Relaxed structures from a DFT study of Ir(acac)3 adsorbed on Ir(111) precovered with 3.7 NH per nm²

They can include metastable forms and reference structures, such as a clean host or a free molecule. Learned potentials proposed many of the starting structures, and made any amorphous part.

A slab (C15H27Ir151N6O6), relaxed in rev-vdW-DF2 with the first 100 atoms held:
205
Lattice="13.643 0 0 -6.8215 11.8152 0 0 0 35" pbc="T T F"
Ir 1.364 0.788 6
Ir 4.093 0.788 6
Ir 6.821 0.788 6
Ir 9.55 0.788 6
Ir 12.279 0.788 6
Ir 0 3.151 6
Ir 2.729 3.151 6
Ir 5.457 3.151 6
Ir 8.186 3.151 6
Ir 10.914 3.151 6
Ir -1.364 5.514 6
Ir 1.364 5.514 6
Ir 4.093 5.514 6
Ir 6.822 5.514 6
Ir 9.55 5.514 6
Ir -2.729 7.877 6
Ir 0 7.877 6
Ir 2.729 7.877 6
Ir 5.457 7.877 6
Ir 8.186 7.877 6
Ir -4.093 10.24 6
Ir -1.364 10.24 6
Ir 1.364 10.24 6
Ir 4.093 10.24 6
Ir 6.822 10.24 6
Ir 0 0 8.228
Ir 2.729 0 8.228
Ir 5.457 0 8.228
Ir 8.186 0 8.228
Ir 10.914 0 8.228
Ir -1.364 2.363 8.228
Ir 1.364 2.363 8.228
Ir 4.093 2.363 8.228
Ir 6.822 2.363 8.228
Ir 9.55 2.363 8.228
Ir -2.729 4.726 8.228
Ir 0 4.726 8.228
Ir 2.729 4.726 8.228
Ir 5.457 4.726 8.228
Ir 8.186 4.726 8.228
Ir -4.093 7.089 8.228
Ir -1.364 7.089 8.228
Ir 1.364 7.089 8.228
Ir 4.093 7.089 8.228
Ir 6.821 7.089 8.228
Ir -5.457 9.452 8.228
Ir -2.729 9.452 8.228
Ir 0 9.452 8.228
Ir 2.729 9.452 8.228
Ir 5.457 9.452 8.228
Ir 0 1.575 10.456
Ir 2.729 1.575 10.456
Ir 5.457 1.575 10.456
Ir 8.186 1.575 10.456
Ir 10.914 1.575 10.456
Ir -1.364 3.938 10.456
Ir 1.364 3.938 10.456
Ir 4.093 3.938 10.456
Ir 6.822 3.938 10.456
Ir 9.55 3.938 10.456
Ir -2.729 6.301 10.456
Ir 0 6.301 10.456
Ir 2.729 6.301 10.456
Ir 5.457 6.301 10.456
Ir 8.186 6.301 10.456
Ir -4.093 8.665 10.456
Ir -1.364 8.665 10.456
Ir 1.364 8.665 10.456
Ir 4.093 8.665 10.456
Ir 6.821 8.665 10.456
Ir -5.457 11.027 10.456
Ir -2.729 11.027 10.456
Ir 0 11.027 10.456
Ir 2.729 11.027 10.456
Ir 5.457 11.027 10.456
Ir 1.364 0.788 12.684
Ir 4.093 0.788 12.684
Ir 6.821 0.788 12.684
Ir 9.55 0.788 12.684
Ir 12.279 0.788 12.684
Ir 0 3.151 12.684
Ir 2.729 3.151 12.684
Ir 5.457 3.151 12.684
Ir 8.186 3.151 12.684
Ir 10.914 3.151 12.684
Ir -1.364 5.514 12.684
Ir 1.364 5.514 12.684
Ir 4.093 5.514 12.684
Ir 6.822 5.514 12.684
Ir 9.55 5.514 12.684
Ir -2.729 7.877 12.684
Ir 0 7.877 12.684
Ir 2.729 7.877 12.684
Ir 5.457 7.877 12.684
Ir 8.186 7.877 12.684
Ir -4.093 10.24 12.684
Ir -1.364 10.24 12.684
Ir 1.364 10.24 12.684
Ir 4.093 10.24 12.684
Ir 6.822 10.24 12.684
Ir 2.728 0 14.869
Ir 10.912 -0.001 14.898
Ir -1.36 2.37 14.901
Ir 1.365 2.363 14.909
Ir 4.093 2.363 14.906
Ir 6.817 2.367 14.894
Ir 9.549 2.368 14.896
Ir -2.725 4.727 14.905
Ir 0 4.727 14.863
Ir 2.729 4.728 14.909
Ir 5.453 4.728 14.868
Ir 8.182 4.727 14.9
Ir -4.091 7.088 14.881
Ir -1.362 7.082 14.929
Ir 1.35 7.088 14.914
Ir 4.099 7.09 14.904
Ir 6.824 7.077 14.914
Ir -5.453 9.459 14.906
Ir -2.72 9.454 14.915
Ir 0.001 9.454 14.859
Ir 2.725 9.453 14.904
Ir 5.455 9.452 14.888
Ir -1.365 11.808 14.907
Ir 1.371 11.805 14.911
Ir 6.82 11.805 14.901
Ir -0.047 1.54 17.055
Ir 5.495 1.558 17.063
Ir 8.191 1.58 17.063
Ir 10.905 1.633 17.079
Ir -0.011 6.288 17.128
Ir 2.733 6.354 17.061
Ir 5.467 6.357 17.137
Ir 6.866 8.638 17.082
Ir -4.092 8.683 17.072
Ir -2.726 11.028 17.149
Ir 2.724 1.63 17.175
Ir -1.364 3.901 17.161
Ir 1.414 3.912 17.184
Ir 4.042 3.914 17.179
Ir 6.83 3.905 17.158
Ir 9.542 3.913 17.169
Ir -2.733 6.335 17.166
Ir 8.174 6.332 17.168
Ir -1.411 8.647 17.156
Ir 1.371 8.634 17.163
Ir 4.089 8.653 17.151
Ir -5.519 11 17.161
Ir 5.489 11.042 17.19
Ir 0.003 11.077 17.153
Ir 2.737 11.069 17.175
N 2.699 0.006 18.366
N 0.014 4.713 18.389
N 5.445 4.744 18.357
N 9.54 5.519 18.405
N -0.007 9.463 18.367
N 4.101 10.238 18.408
H 0.02 4.731 19.414
H 5.45 4.756 19.382
H 9.534 5.513 19.429
H 0.005 9.478 19.392
H 4.085 10.16 19.438
H -4.125 11.812 19.391
H 2.844 7.184 19.667
H -0.267 1.024 20.032
H 7.963 2.492 19.97
H 7.12 0.925 20.058
H 10.255 2.378 20.13
H -1.111 2.591 20.064
H 4.503 7.236 20.27
C 7.751 1.632 20.619
C 3.459 7.098 20.585
C -0.872 1.702 20.659
C 10.264 1.484 20.755
H 3.313 6.089 20.993
C 9.004 0.947 21.083
C 11.528 0.991 21.116
O 3.629 9.305 21.394
H -0.262 1.977 21.534
H 7.176 1.964 21.498
C 3.068 8.155 21.573
O 1.966 11.709 21.791
O 4.939 11.763 21.838
H 1.749 6.819 22.552
C 2.139 7.836 22.578
Ir 3.454 10.776 22.768
C 1.659 8.656 23.61
O 4.878 9.763 23.763
O 2.038 9.857 23.864
O 10.146 0.487 24.065
H 0.347 7.092 24.348
H -0.299 8.755 24.468
C 0.607 8.136 24.554
H 7.261 9.201 24.717
C 5.383 10.216 24.854
C 10.899 0.548 25.105
H 10.855 2.676 25.328
C 6.447 9.329 25.446
C 5.037 11.416 25.498
H 0.962 8.227 25.591
H 6.028 8.33 25.64
C 10.675 1.78 25.94
H 9.625 1.817 26.264
H 6.855 9.736 26.377
H 5.579 11.639 26.416
H 11.326 1.807 26.821

A slab (C15H27Ir151N6O6), relaxed in rev-vdW-DF2 with the first 100 atoms held:
205
Lattice="13.643 0 0 -6.8215 11.8152 0 0 0 35" pbc="T T F"
Ir 1.364 0.788 6
Ir 4.093 0.788 6
Ir 6.822 0.788 6
Ir 9.55 0.788 6
Ir 12.279 0.788 6
Ir 0 3.151 6
Ir 2.729 3.151 6
Ir 5.457 3.151 6
Ir 8.186 3.151 6
Ir 10.914 3.151 6
Ir -1.364 5.514 6
Ir 1.364 5.514 6
Ir 4.093 5.514 6
Ir 6.822 5.514 6
Ir 9.55 5.514 6
Ir -2.729 7.877 6
Ir 0 7.877 6
Ir 2.729 7.877 6
Ir 5.457 7.877 6
Ir 8.186 7.877 6
Ir -4.093 10.24 6
Ir -1.364 10.24 6
Ir 1.364 10.24 6
Ir 4.093 10.24 6
Ir 6.822 10.24 6
Ir 0 0 8.228
Ir 2.729 0 8.228
Ir 5.457 0 8.228
Ir 8.186 0 8.228
Ir 10.914 0 8.228
Ir -1.364 2.363 8.228
Ir 1.364 2.363 8.228
Ir 4.093 2.363 8.228
Ir 6.822 2.363 8.228
Ir 9.55 2.363 8.228
Ir -2.729 4.726 8.228
Ir 0 4.726 8.228
Ir 2.729 4.726 8.228
Ir 5.457 4.726 8.228
Ir 8.186 4.726 8.228
Ir -4.093 7.089 8.228
Ir -1.364 7.089 8.228
Ir 1.364 7.089 8.228
Ir 4.093 7.089 8.228
Ir 6.822 7.089 8.228
Ir -5.457 9.452 8.228
Ir -2.729 9.452 8.228
Ir 0 9.452 8.228
Ir 2.729 9.452 8.228
Ir 5.457 9.452 8.228
Ir 0 1.575 10.456
Ir 2.729 1.575 10.456
Ir 5.457 1.575 10.456
Ir 8.186 1.575 10.456
Ir 10.914 1.575 10.456
Ir -1.364 3.938 10.456
Ir 1.364 3.938 10.456
Ir 4.093 3.938 10.456
Ir 6.822 3.938 10.456
Ir 9.55 3.938 10.456
Ir -2.729 6.301 10.456
Ir 0 6.301 10.456
Ir 2.729 6.301 10.456
Ir 5.457 6.301 10.456
Ir 8.186 6.301 10.456
Ir -4.093 8.664 10.456
Ir -1.364 8.664 10.456
Ir 1.364 8.664 10.456
Ir 4.093 8.664 10.456
Ir 6.822 8.664 10.456
Ir -5.457 11.028 10.456
Ir -2.729 11.028 10.456
Ir 0 11.028 10.456
Ir 2.729 11.028 10.456
Ir 5.457 11.028 10.456
Ir 1.364 0.788 12.684
Ir 4.093 0.788 12.684
Ir 6.822 0.788 12.684
Ir 9.55 0.788 12.684
Ir 12.279 0.788 12.684
Ir 0 3.151 12.684
Ir 2.729 3.151 12.684
Ir 5.457 3.151 12.684
Ir 8.186 3.151 12.684
Ir 10.914 3.151 12.684
Ir -1.364 5.514 12.684
Ir 1.364 5.514 12.684
Ir 4.093 5.514 12.684
Ir 6.822 5.514 12.684
Ir 9.55 5.514 12.684
Ir -2.729 7.877 12.684
Ir 0 7.877 12.684
Ir 2.729 7.877 12.684
Ir 5.457 7.877 12.684
Ir 8.186 7.877 12.684
Ir -4.093 10.24 12.684
Ir -1.364 10.24 12.684
Ir 1.364 10.24 12.684
Ir 4.093 10.24 12.684
Ir 6.822 10.24 12.684
Ir 2.732 0.001 14.907
Ir 5.456 0.001 14.864
Ir 8.187 0.003 14.911
Ir 10.911 0.003 14.872
Ir 13.64 0.001 14.899
Ir 12.278 2.349 14.915
Ir 1.365 2.362 14.882
Ir 4.094 2.355 14.93
Ir 6.807 2.361 14.915
Ir 9.557 2.367 14.911
Ir 0.004 4.733 14.906
Ir 2.737 4.728 14.913
Ir 5.459 4.727 14.859
Ir 8.182 4.728 14.906
Ir 10.911 4.727 14.889
Ir -1.365 7.08 14.9
Ir 1.364 7.089 14.868
Ir 4.092 7.081 14.907
Ir 6.827 7.079 14.911
Ir 9.548 7.089 14.895
Ir -5.458 9.456 14.893
Ir -2.723 9.459 14.899
Ir 0.001 9.453 14.91
Ir 2.728 9.454 14.906
Ir 5.455 9.456 14.894
Ir 5.445 1.56 17.128
Ir 8.191 1.626 17.064
Ir -1.324 3.909 17.077
Ir 1.365 3.956 17.072
Ir 2.73 6.3 17.148
Ir 5.461 6.349 17.149
Ir -1.411 8.632 17.056
Ir 4.129 8.647 17.059
Ir -4.101 8.726 17.075
Ir 6.829 8.671 17.068
Ir -0.012 1.603 17.166
Ir 2.722 1.608 17.172
Ir 10.924 1.622 17.156
Ir 4.042 3.917 17.154
Ir 6.827 3.906 17.161
Ir 9.544 3.917 17.166
Ir -2.691 6.321 17.177
Ir -0.058 6.277 17.16
Ir 8.19 6.348 17.164
Ir 1.359 8.719 17.173
Ir -5.466 10.999 17.169
Ir -2.729 10.987 17.163
Ir 0.051 11.001 17.184
Ir 2.681 11.005 17.186
Ir 5.47 10.992 17.156
N 1.349 0.787 18.406
N 5.444 4.734 18.363
N 9.56 5.53 18.397
N 1.338 7.098 18.368
N -1.353 11.797 18.387
N 4.094 11.813 18.369
H 1.326 0.754 19.43
H 5.436 4.741 19.387
H 9.558 5.554 19.422
H 1.329 7.1 19.393
H -1.358 11.796 19.413
H 4.133 11.779 19.401
H 3.882 8.922 19.549
H 7.57 1.344 19.841
H -1.636 4.129 19.805
H 9.837 3.361 20.118
H 5.532 8.871 20.179
H 7.517 3.015 20.41
H -0.271 3.113 20.351
C 4.484 8.679 20.451
C 7.683 1.981 20.739
C -1.219 3.575 20.66
H 4.346 7.613 20.669
C 10.113 2.601 20.849
C 11.476 2.531 21.177
C 9.063 1.783 21.3
H 6.927 1.682 21.478
H -0.996 4.294 21.466
O 4.408 10.799 21.46
C 4.07 9.558 21.592
O 12.031 1.64 21.926
O 9.155 0.826 22.157
H 3.165 7.93 22.598
C 3.37 8.997 22.672
Ir 10.926 0.31 22.951
O 5.838 11.459 23.721
C 2.906 9.635 23.833
O 3.079 10.869 24.141
O 10.61 1.727 24.338
H -5.269 11.403 24.367
H 2.036 7.794 24.588
C 13.177 0.171 24.773
C 2.127 8.852 24.858
H 1.121 9.286 24.96
C -5.99 11.351 25.196
C 11.454 1.943 25.284
H 7.488 10.285 25.412
C 12.648 1.24 25.514
H 10.982 4.005 25.617
H 2.617 8.937 25.839
H 1.26 0.02 26.08
C 11.065 3.075 26.198
H -0.409 1.562 26.373
H 10.074 2.874 26.63
H -1.852 3.219 27.007
